Relaxed structures: Imma Zn2SnO4(001) [spinel (100)] on Pm-3m SrTiO3(100)

2 cells of Zn2SnO4(001) on 5 of SrTiO3(100), with [1-10] along [012]; the film is strained by +3.1% and −1.1% in the plane and −1.1% along its normal. The learned potential PET-MAD placed the film on the substrate, for up to three pairs of terminations. DFT then relaxed up to 6 Å on each side of the interface, with the rest of the substrate held and the rest of the film rigid, and the same atoms of each slab alone.

The interface (171 O, 24 Sn, 25 Sr, 25 Ti and 48 Zn atoms), relaxed in r2SCAN+rVV10:
293
Lattice="3.902 7.804 0 -7.804 3.902 0 0 0 57.6" pbc="T T F"
O -3.856 1.98 6.873
O 0.046 1.979 6.873
O -5.815 3.937 6.867
O -1.913 3.937 6.867
O -3.856 5.881 6.873
O 0.046 5.881 6.873
O -5.815 7.839 6.867
O -1.913 7.839 6.867
O 1.989 7.839 6.867
O -3.856 9.783 6.873
Ti -2.012 1.904 6.961
Ti -5.914 5.806 6.961
Ti -2.012 5.806 6.961
Ti 1.89 5.806 6.961
Ti -2.012 9.708 6.961
Sr -3.937 3.886 8.701
Sr -0.035 3.886 8.701
Sr -3.937 7.787 8.701
Sr -0.035 7.787 8.701
Sr 3.867 7.787 8.701
O -1.932 1.957 8.801
O -5.834 5.859 8.801
O -1.932 5.859 8.801
O 1.97 5.859 8.801
O -1.932 9.761 8.801
Ti -1.994 1.948 10.769
O -3.88 1.952 10.752
O 0.022 1.952 10.752
O -5.825 3.902 10.752
O -1.923 3.902 10.752
Ti -5.896 5.85 10.769
Ti -1.994 5.85 10.769
Ti 1.908 5.85 10.769
O -3.88 5.854 10.752
O 0.022 5.854 10.752
O -5.825 7.804 10.752
O -1.923 7.804 10.752
O 1.979 7.804 10.752
O -3.88 9.756 10.752
Ti -1.994 9.752 10.769
Sr 0 0 12.691
O -1.951 1.951 12.691
Sr -3.902 3.902 12.691
Sr 0 3.902 12.691
O -5.853 5.853 12.691
O -1.951 5.853 12.691
O 1.951 5.853 12.691
Sr -3.902 7.804 12.691
Sr 0 7.804 12.691
O -1.951 9.755 12.691
O -3.902 1.951 14.642
Ti -1.951 1.951 14.642
O 0 1.951 14.642
O -5.853 3.902 14.642
O -1.951 3.902 14.642
O 1.951 3.902 14.642
Ti -5.853 5.853 14.642
O -3.902 5.853 14.642
Ti -1.951 5.853 14.642
O 0 5.853 14.642
Ti 1.951 5.853 14.642
O -1.951 7.804 14.642
O 1.951 7.804 14.642
O -3.902 9.755 14.642
Ti -1.951 9.755 14.642
Sr 0 0 16.593
O -1.951 1.951 16.593
Sr -3.902 3.902 16.593
Sr 0 3.902 16.593
O -5.853 5.853 16.593
O -1.951 5.853 16.593
O 1.951 5.853 16.593
Sr -3.902 7.804 16.593
Sr 0 7.804 16.593
O -1.951 9.755 16.593
O -3.902 1.951 18.544
Ti -1.951 1.951 18.544
O 0 1.951 18.544
O -5.853 3.902 18.544
O -1.951 3.902 18.544
O 1.951 3.902 18.544
Ti -5.853 5.853 18.544
O -3.902 5.853 18.544
Ti -1.951 5.853 18.544
O 0 5.853 18.544
Ti 1.951 5.853 18.544
O -1.951 7.804 18.544
O 1.951 7.804 18.544
O -3.902 9.755 18.544
Ti -1.951 9.755 18.544
O 1.952 5.854 20.444
O -1.946 1.99 20.527
Sr -3.901 3.902 20.49
Sr -0.016 3.955 20.464
O -5.858 5.808 20.527
O -2.009 5.802 20.474
Sr -3.866 7.824 20.466
Sr -0.034 7.788 20.466
O -1.893 9.806 20.476
Sr -3.885 11.655 20.465
Ti -1.935 1.963 22.414
O 1.938 3.888 22.398
Ti -5.868 5.846 22.412
O -0.022 5.858 22.378
Ti 1.953 5.857 22.435
O -1.952 7.803 22.372
O 1.965 7.819 22.404
O -3.88 9.753 22.382
O 0.001 1.949 22.463
O -1.975 3.872 22.544
O -3.956 5.888 22.526
Ti -2.004 5.875 22.539
Ti -1.894 9.74 22.546
O 0.055 9.719 22.528
O -5.826 3.931 22.559
Sr -0.022 3.993 24.228
Sr 0.116 7.67 24.197
Sr -4.02 7.936 24.191
Sr -3.88 11.619 24.237
O 1.949 5.852 24.265
O -1.98 5.897 24.361
O -1.921 9.692 24.367
O -1.77 1.816 24.623
Sr -3.894 3.918 24.623
O -6.026 6.006 24.625
Sn -1.562 1.647 26.66
O -0.33 3.343 26.685
O -7.469 4.493 26.687
Sn -6.236 6.188 26.661
O 1.184 7.71 26.699
O -5.083 7.931 26.699
O -3.504 2.458 26.859
O -4.291 5.387 26.861
O -1.384 6.587 27.032
O -2.515 9.065 27.047
Sn -3.291 7.136 27.221
Sn -0.607 8.516 27.216
Zn -0.876 4.837 27.968
Zn -3.022 10.811 27.977
O -1.55 1.496 28.738
O -6.249 6.344 28.738
Zn 1.52 7.366 28.888
Zn -5.42 8.278 28.889
Zn -3.307 2.547 29.002
Zn -4.489 5.294 29.001
O -5.301 3.429 29.073
O -2.495 4.413 29.072
O 0.639 5.425 29.054
O -4.539 10.219 29.055
O -3.57 7.242 29.167
O -0.327 8.402 29.163
Zn 0.002 1.97 29.869
Zn -1.947 7.823 30.126
O -3.439 2.597 31.114
Sn -5.37 3.422 31.112
O -0.513 3.547 31.079
O -7.286 4.294 31.079
Sn -2.428 4.421 31.111
O -4.359 5.245 31.114
Sn 0.51 5.382 31.099
O -1.396 6.225 31.146
O 1.509 7.224 31.1
O -5.406 8.421 31.1
O -2.5 9.421 31.146
Sn -4.407 10.264 31.099
Zn -4.874 6.848 32.271
Zn 0.979 8.799 32.271
O -5.472 3.398 33.136
O -2.326 4.443 33.136
O 0.381 5.349 33.136
O -4.277 10.296 33.136
Zn -0.484 3.432 33.239
Zn -7.313 4.408 33.241
Zn -1.46 6.359 33.241
Zn -2.435 9.285 33.239
O -1.351 1.515 33.344
O -6.446 6.322 33.344
O -3.302 7.368 33.344
O -0.593 8.273 33.344
Zn -3.9 3.923 34.209
Zn 1.953 5.874 34.209
Sn -1.461 1.483 35.38
O -3.375 2.343 35.378
O -0.448 3.32 35.382
O -7.35 4.522 35.383
O -4.424 5.498 35.381
Sn -6.339 6.36 35.381
O -1.498 6.473 35.383
Sn -3.412 7.336 35.38
O 1.429 7.449 35.381
O -5.326 8.196 35.378
Sn -0.486 8.311 35.381
O -2.399 9.173 35.382
Zn -0.972 4.897 36.553
Zn -2.923 10.75 36.553
O -1.57 1.447 37.418
O -6.228 6.394 37.418
O -3.521 7.3 37.418
O -0.375 8.345 37.418
Zn -3.411 2.457 37.523
Zn -4.386 5.383 37.521
Zn 1.466 7.334 37.521
Zn -5.362 8.31 37.523
O -5.253 3.466 37.626
O -2.544 4.371 37.626
O 0.6 5.417 37.626
O -4.495 10.224 37.626
Zn 0.002 1.972 38.491
Zn -1.949 7.825 38.491
O -3.449 2.571 39.665
Sn -5.363 3.434 39.663
O -0.522 3.547 39.664
O -7.277 4.294 39.66
Sn -2.437 4.409 39.663
O -4.35 5.271 39.664
Sn 0.49 5.385 39.663
O -1.424 6.245 39.66
O 1.503 7.222 39.664
O -5.399 8.424 39.665
O -2.473 9.4 39.664
Sn -4.388 10.262 39.663
Zn -4.874 6.848 40.836
Zn 0.979 8.799 40.836
O -5.472 3.398 41.7
O -2.326 4.443 41.7
O 0.381 5.349 41.7
O -4.277 10.296 41.7
Zn -0.484 3.432 41.803
Zn -7.313 4.408 41.806
Zn -1.46 6.359 41.806
Zn -2.435 9.285 41.803
O -1.351 1.515 41.908
O -6.446 6.322 41.908
O -3.302 7.368 41.908
O -0.593 8.273 41.908
Zn -3.9 3.923 42.774
Zn 1.953 5.874 42.774
Sn -1.461 1.483 43.945
O -3.375 2.343 43.942
O -0.448 3.32 43.946
O -7.35 4.522 43.947
O -4.424 5.498 43.946
Sn -6.339 6.36 43.946
O -1.498 6.473 43.947
Sn -3.412 7.336 43.945
O 1.429 7.449 43.946
O -5.326 8.196 43.942
Sn -0.486 8.311 43.946
O -2.399 9.173 43.946
Zn -0.972 4.897 45.118
Zn -2.923 10.75 45.118
O -1.57 1.447 45.982
O -6.228 6.394 45.982
O -3.521 7.3 45.982
O -0.375 8.345 45.982
Zn -3.411 2.457 46.088
Zn -4.386 5.383 46.086
Zn 1.466 7.334 46.086
Zn -5.362 8.31 46.088
O -5.244 3.47 46.154
O -2.554 4.37 46.153
O 0.609 5.421 46.154
O -4.505 10.223 46.153
Zn 0.002 1.97 47.042
Zn -1.948 7.823 47.042
Sn -5.382 3.426 48.185
O -0.528 3.561 48.179
O -7.271 4.279 48.179
Sn -2.418 4.414 48.184
Sn 0.471 5.378 48.185
O -1.418 6.23 48.179
O -2.48 9.414 48.179
Sn -4.369 10.267 48.184
O -3.464 2.613 48.266
O -4.335 5.227 48.265
O 1.518 7.178 48.265
O -5.415 8.466 48.266
Zn -4.874 6.845 49.587
Zn 0.979 8.796 49.587
Zn -0.422 3.243 50.316
O -5.564 3.367 50.297
O -2.232 4.475 50.296
Zn -7.375 4.598 50.317
O 0.289 5.318 50.297
Zn -1.522 6.549 50.317
Zn -2.373 9.096 50.316
O -4.183 10.328 50.296
O -1.333 1.522 50.443
O -6.469 6.317 50.439
O -3.284 7.375 50.443
O -0.616 8.268 50.439
Zn -3.896 3.917 50.733
Zn 1.956 5.868 50.733

The strained slab of Imma Zn2SnO4(001) [spinel (100)] alone (96 O, 24 Sn and 48 Zn atoms), relaxed in r2SCAN+rVV10:
168
Lattice="3.902 7.804 0 -7.804 3.902 0 0 0 38.4" pbc="T T F"
O -0.423 3.257 7.228
O -7.37 4.587 7.228
O -1.518 6.539 7.228
O -2.374 9.109 7.228
O -3.34 2.252 7.267
O -4.454 5.592 7.267
O 1.399 7.544 7.267
O -5.292 8.104 7.267
Sn -1.449 1.486 7.434
Sn -6.345 6.358 7.434
Sn -3.401 7.339 7.434
Sn -0.491 8.309 7.434
Zn -0.97 4.898 8.357
Zn -2.922 10.75 8.357
O -1.561 1.449 9.432
Zn -3.42 2.491 9.403
Zn -4.374 5.353 9.403
O -6.233 6.395 9.432
O -3.512 7.302 9.432
Zn 1.479 7.305 9.403
Zn -5.371 8.343 9.403
O -0.38 8.346 9.432
O -5.273 3.463 9.501
O -2.521 4.381 9.501
O 0.581 5.415 9.501
O -4.472 10.233 9.501
Zn 0.005 1.971 10.487
Zn -1.946 7.824 10.487
O -3.451 2.583 11.547
O -4.343 5.261 11.547
O 1.51 7.212 11.547
O -5.402 8.436 11.547
Sn -5.36 3.435 11.55
O -0.525 3.562 11.574
O -7.269 4.282 11.574
Sn -2.434 4.41 11.55
Sn 0.493 5.386 11.55
O -1.416 6.233 11.574
O -2.476 9.415 11.574
Sn -4.385 10.263 11.55
Zn -4.872 6.85 12.719
Zn 0.981 8.801 12.719
O -5.469 3.399 13.583
O -2.324 4.444 13.583
O 0.383 5.35 13.583
O -4.275 10.297 13.583
Zn -0.482 3.433 13.687
Zn -7.31 4.409 13.689
Zn -1.457 6.36 13.689
Zn -2.433 9.286 13.687
O -1.349 1.517 13.792
O -6.444 6.324 13.792
O -3.3 7.37 13.792
O -0.591 8.275 13.792
Zn -3.898 3.924 14.657
Zn 1.955 5.875 14.657
Sn -1.458 1.484 15.828
O -3.373 2.344 15.825
O -0.446 3.321 15.829
O -7.348 4.523 15.83
O -4.421 5.499 15.829
Sn -6.336 6.361 15.829
O -1.495 6.474 15.83
Sn -3.409 7.337 15.828
O 1.432 7.45 15.829
O -5.324 8.197 15.825
Sn -0.483 8.312 15.829
O -2.397 9.174 15.829
Zn -0.97 4.899 17.001
Zn -2.921 10.752 17.001
O -1.567 1.448 17.865
O -6.226 6.395 17.865
O -3.518 7.301 17.865
O -0.373 8.346 17.865
Zn -3.408 2.458 17.971
Zn -4.384 5.384 17.969
Zn 1.469 7.335 17.969
Zn -5.359 8.311 17.971
O -5.251 3.468 18.074
O -2.542 4.373 18.074
O 0.602 5.419 18.074
O -4.493 10.226 18.074
Zn 0.004 1.973 18.939
Zn -1.947 7.826 18.939
O -3.446 2.572 20.112
Sn -5.36 3.435 20.11
O -0.519 3.548 20.111
O -7.274 4.295 20.108
Sn -2.434 4.41 20.111
O -4.348 5.272 20.112
Sn 0.493 5.386 20.11
O -1.421 6.246 20.108
O 1.505 7.223 20.112
O -5.397 8.425 20.112
O -2.47 9.401 20.111
Sn -4.385 10.263 20.111
Zn -4.872 6.85 21.283
Zn 0.981 8.801 21.283
O -5.469 3.399 22.148
O -2.324 4.444 22.148
O 0.383 5.35 22.148
O -4.275 10.297 22.148
Zn -0.482 3.433 22.251
Zn -7.31 4.409 22.253
Zn -1.457 6.36 22.253
Zn -2.433 9.286 22.251
O -1.349 1.517 22.356
O -6.444 6.324 22.356
O -3.3 7.37 22.356
O -0.591 8.275 22.356
Zn -3.898 3.924 23.221
Zn 1.955 5.875 23.221
Sn -1.458 1.484 24.393
O -3.373 2.344 24.39
O -0.446 3.321 24.394
O -7.348 4.523 24.395
O -4.421 5.499 24.393
Sn -6.336 6.361 24.393
O -1.495 6.474 24.395
Sn -3.409 7.337 24.393
O 1.432 7.45 24.393
O -5.324 8.197 24.39
Sn -0.483 8.312 24.393
O -2.397 9.174 24.394
Zn -0.97 4.899 25.565
Zn -2.921 10.752 25.565
O -1.567 1.448 26.43
O -6.226 6.395 26.43
O -3.518 7.301 26.43
O -0.373 8.346 26.43
Zn -3.408 2.458 26.535
Zn -4.384 5.384 26.533
Zn 1.469 7.335 26.533
Zn -5.359 8.311 26.535
O -5.242 3.472 26.602
O -2.552 4.371 26.601
O 0.611 5.423 26.602
O -4.503 10.224 26.601
Zn 0.005 1.971 27.49
Zn -1.946 7.824 27.49
Sn -5.379 3.428 28.633
O -0.526 3.562 28.627
O -7.269 4.28 28.626
Sn -2.415 4.416 28.632
Sn 0.474 5.379 28.633
O -1.416 6.231 28.626
O -2.477 9.415 28.627
Sn -4.366 10.268 28.632
O -3.461 2.614 28.713
O -4.332 5.228 28.712
O 1.521 7.179 28.712
O -5.412 8.467 28.713
Zn -4.872 6.846 30.035
Zn 0.981 8.797 30.035
O -5.562 3.368 30.745
O -2.229 4.476 30.744
O 0.291 5.319 30.745
O -4.18 10.329 30.744
Zn -0.42 3.244 30.764
Zn -7.372 4.599 30.765
Zn -1.52 6.55 30.765
Zn -2.371 9.097 30.764
O -1.33 1.524 30.89
O -6.467 6.319 30.886
O -3.281 7.377 30.89
O -0.614 8.27 30.886
Zn -3.894 3.918 31.181
Zn 1.959 5.869 31.181
